Relaxed surfaces of SiRu2Al2 (I4/mmm)

Miller indices refer to the conventional cell with roughly a = 3.0 Å, c = 14.3 Å. A slab's termination, or an adsorbate's site, needn't be the most stable one. Unless it was free, the lattice is the bulk crystal's, which may come from another functional.

A (001) slab (4 Al, 4 Ru and 2 Si atoms), relaxed in r2SCAN:
10
Lattice="3.0242 0 0 0 3.0242 0 0 0 27.1303" pbc="T T F"
Al 0 0 7.215
Ru 1.512 1.512 8.55
Si 0 0 9.978
Ru 1.512 1.512 11.408
Al 0 0 12.754
Al 1.512 1.512 14.376
Ru 0 0 15.722
Si 1.512 1.512 17.152
Ru 0 0 18.58
Al 1.512 1.512 19.915

A (110) slab (12 Al, 12 Ru and 6 Si atoms), relaxed in r2SCAN:
30
Lattice="4.2769 0 0 -2.1384 7.1635 0 0 0 25.1122" pbc="T T F"
Al 0 2.772 7.091
Al 2.138 4.391 7.091
Si 0 0 7.178
Ru 2.138 1.375 7.332
Ru 0 5.789 7.332
Si 2.138 0 9.349
Al 2.138 2.775 9.329
Al 0 4.388 9.329
Ru 0 1.436 9.403
Ru 2.138 5.728 9.403
Si 0 0 11.469
Ru 2.138 1.414 11.499
Al 0 2.773 11.493
Al 2.138 4.391 11.493
Ru 0 5.75 11.499
Si 2.138 0 13.644
Ru 0 1.414 13.614
Al 2.138 2.773 13.62
Al 0 4.391 13.62
Ru 2.138 5.75 13.614
Ru 2.138 1.436 15.71
Ru 0 5.728 15.71
Si 0 0 15.763
Al 0 2.775 15.783
Al 2.138 4.388 15.783
Ru 0 1.375 17.78
Ru 2.138 5.789 17.78
Si 2.138 0 17.934
Al 2.138 2.772 18.021
Al 0 4.391 18.021

A (107) slab (14 Al, 14 Ru and 7 Si atoms), relaxed in r2SCAN:
35
Lattice="3.0242 0 0 -1.5121 12.781 0 0 0 25.7937" pbc="T T F"
Al -0.001 6.599 7.28
Ru 1.512 8.556 7.679
Al 1.512 1.73 7.939
Si 0 10.505 7.954
Ru 1.512 12.49 8.218
Al -0.001 3.971 8.784
Ru 1.511 6.006 9.262
Si -0.001 8.071 9.549
Ru 1.512 10.106 9.988
Al 0 12.132 10.127
Al 0 1.544 10.411
Ru 1.512 3.545 10.924
Si 0 5.517 11.242
Ru 1.512 7.575 11.587
Al 0 9.591 11.852
Al 1.512 11.754 12.262
Ru 1.512 0.979 12.454
Si 0 3.021 12.897
Ru 1.512 5.063 13.339
Al 0 7.069 13.532
Al 1.512 9.232 13.941
Ru 0 11.248 14.207
Si 0 0.525 14.552
Ru 1.512 2.497 14.87
Al 0 4.498 15.383
Al 1.512 6.69 15.667
Ru 0 8.717 15.806
Si 1.513 10.752 16.244
Ru 1.514 0.036 16.532
Al 0.001 2.071 17.009
Ru 0 6.333 17.576
Si 1.512 8.317 17.84
Al 1.512 4.312 17.854
Ru 0.001 10.267 18.114
Al 1.513 12.224 18.514

A (105) slab (12 Al, 12 Ru and 6 Si atoms), relaxed in r2SCAN:
30
Lattice="3.0242 0 0 -1.5121 10.4153 0 0 0 24.9538" pbc="T T F"
Al 0 1.813 6.854
Al 1.512 4.209 7.213
Ru 0 6.271 7.443
Si 1.512 8.243 7.413
Ru 0 10.245 7.387
Al 1.512 1.964 9.257
Si 1.512 6.056 9.341
Al 1.512 10.167 9.328
Ru 0 3.987 9.379
Ru 0 8.155 9.488
Ru 0 1.769 11.403
Si 1.512 3.807 11.427
Ru 0 5.892 11.438
Al 1.512 7.925 11.408
Al 0 10.148 11.509
Al 1.512 5.731 13.445
Si 1.512 1.656 13.527
Al 0 7.954 13.545
Ru 1.512 9.987 13.515
Ru 0 3.694 13.551
Ru 1.512 7.724 15.465
Ru 0 1.476 15.574
Al 0 5.712 15.626
Si 0 9.822 15.612
Al 1.512 3.5 15.696
Si 0 7.636 17.541
Ru 1.512 9.608 17.51
Ru 1.512 5.634 17.567
Al 1.512 1.254 17.741
Al 0 3.651 18.1
